Relaxed structures from a DFT study of an O vacancy holding one H in amorphous In-Ga-Zn oxide (In:Ga:Zn = 2:3:1)

They can include metastable forms and reference structures, such as a clean host or a free molecule. Learned potentials proposed many of the starting structures, and made any amorphous part.

A periodic cell (Ga36HIn24O101Zn12, charge +1), relaxed in HSE06:
174
Lattice="12.9451 0 0 0 12.9451 0 0 0 12.9451" pbc="T T T"
O 11.787 5.151 0.061
In 0.05 3.347 0.22
In 2.836 5.713 0.215
O 10.299 9.207 0.299
O 0.28 1.255 0.433
O 5.692 0.094 0.499
Ga 12.717 6.745 0.451
In 7.763 0.221 0.635
O 7.079 3.461 0.606
O 0.762 11.591 0.615
O 9.308 1.733 0.93
O 6.438 6.45 0.948
Zn 5.294 3.45 1.055
O 1.687 4.124 1.107
O 1.403 6.89 1.393
O 12.937 9.243 1.404
O 6.868 9.304 1.437
In 1.877 0.556 1.536
In 8.074 7.613 1.646
O 4.01 2.223 1.739
O 4.152 4.91 1.667
In 11.149 1.119 1.76
O 3.146 9.4 1.844
O 8.895 5.347 1.858
O 11.613 7.033 1.932
Ga 8.082 2.744 1.985
O 11.815 3.073 2.025
Ga 11.001 8.856 1.967
O 8.449 11.752 1.981
Ga 12.858 11.123 2.237
In 10.894 5.051 2.317
Ga 2.859 3.549 2.438
Ga 1.491 8.644 2.426
In 5.182 0.592 2.51
O 7.126 1.278 2.489
Zn 5.482 5.978 2.747
Ga 7.139 10.625 2.658
O 11.161 10.604 2.69
O 3.186 12.548 2.834
O 12.724 12.933 2.791
O 9.47 8.386 2.917
Ga 3.75 10.737 3.014
O 5.494 11.382 3.042
O 1.812 2.046 3.192
Zn 0.944 5.892 3.22
O 1.182 10.37 3.327
O 8.963 3.392 3.487
O 6.424 4.24 3.465
Zn 0.102 3.01 3.636
Ga 8.164 5.142 3.649
O 10.343 0.784 3.711
O 7.275 6.789 3.695
In 9.702 11.743 3.67
O 2.33 4.677 3.855
O 12.345 4.844 3.859
O 1.17 7.672 3.95
O 8.173 10.458 4.213
O 4.904 1.615 4.448
O 4.616 6.583 4.42
O 9.794 5.848 4.511
Ga 12.417 0.154 4.633
Ga 9.624 7.705 4.589
In 2.801 0.883 4.763
Ga 5.632 3.324 4.812
O 3.347 10.23 4.781
In 9.12 2.003 4.985
Ga 3.367 5.482 5.136
O 11.225 8.552 5.084
Ga 1.573 10.722 5.077
O 12.611 1.881 5.186
O 1.16 12.49 5.272
Ga 0.078 7.995 5.373
O 11.177 11.922 5.392
O 7.964 0.406 5.53
O 5.909 9.218 5.512
In 6.209 7.158 5.619
In 11.345 4.999 5.797
Ga 7.551 9.963 5.845
O 4.356 4.102 5.865
O 8.428 8.069 5.989
Ga 4.691 10.647 6.018
O 4.01 12.546 6.017
O 6.847 2.812 6.14
In 5.898 0.713 6.185
O 0.565 9.64 6.172
O 10.143 3.25 6.277
O 12.776 6.494 6.289
In 11.353 10.171 6.393
O 6.383 11.505 6.452
H 10.57 0.05 6.629
O 2.364 1.968 6.587
O 2.538 6.248 6.59
O 7.405 5.572 6.707
Ga 0.555 2.333 6.752
O 0.03 4.064 6.914
O 8.908 10.679 6.969
Ga 8.352 12.454 7.103
O 10.02 0.406 7.364
Ga 8.656 6.752 7.385
Ga 1.04 5.534 7.482
O 10.299 5.966 7.537
Zn 3.668 3.358 7.602
Ga 6.824 4.022 7.573
Zn 3.086 0.401 7.707
O 5.498 7.371 7.718
O 4.303 10.3 7.828
O 4.845 1.483 7.865
Zn 3.682 6.987 7.908
O 12.927 1.44 8.23
In 10.03 2.772 8.233
O 11.046 9.439 8.212
O 7.216 0.045 8.446
Zn 5.799 11.394 8.417
O 2.068 11.964 8.529
O 5.278 4.334 8.556
O 2.293 4.482 8.639
In 2.461 9.976 8.727
O 8.076 3.257 8.795
O 8.252 7.768 8.829
Zn 0.302 12.494 8.867
Ga 11.385 5.964 9.009
O 0.213 6.354 8.978
In 9.086 9.692 8.96
Zn 10.843 12.626 9.082
O 2.953 8.031 9.318
In 6.286 8.291 9.336
O 7.043 10.27 9.385
O 11.29 4.09 9.455
O 0.621 9.415 9.513
Ga 5.011 1.385 9.698
Ga 11.958 10.258 9.65
O 10.497 1.47 9.798
O 3.21 1.65 9.809
In 12.461 2.33 10.033
O 9.501 11.607 10.011
Ga 5.261 4.413 10.392
Ga 2.148 4.476 10.449
In 1.185 7.623 10.438
In 7.561 12.3 10.39
O 5.356 12.671 10.5
Ga 7.816 2.759 10.591
O 10.305 9.253 10.638
O 5.963 2.685 10.657
O 10.655 6.3 10.675
O 0.495 0.433 10.782
Ga 2.117 1.303 11.173
O 1.211 3.014 11.18
O 6.334 5.619 11.251
O 8.14 1.132 11.414
O 8.942 3.974 11.449
O 3.741 4.519 11.382
Ga 10.727 4.555 11.358
O 6.247 8.457 11.369
O 1.461 5.859 11.522
O 12.207 10.864 11.538
O 11.441 2.863 11.849
Ga 10.36 7.831 11.813
Zn 10.035 1.485 11.873
O 12.431 7.935 12.007
O 1.914 9.177 11.971
In 9.989 10.894 12.087
Ga 4.543 12.396 12.204
Ga 5.684 7.016 12.305
O 7.891 11.38 12.255
Ga 12.72 12.612 12.325
O 2.94 0.356 12.515
O 4.594 10.568 12.464
Ga 0.273 9.686 12.558
Zn 6.536 9.976 12.575
O 8.898 7.051 12.671
O 3.969 7.44 12.73
In 7.915 5.215 12.782
O 10.895 12.804 12.801
Ga 3.458 9.212 12.928
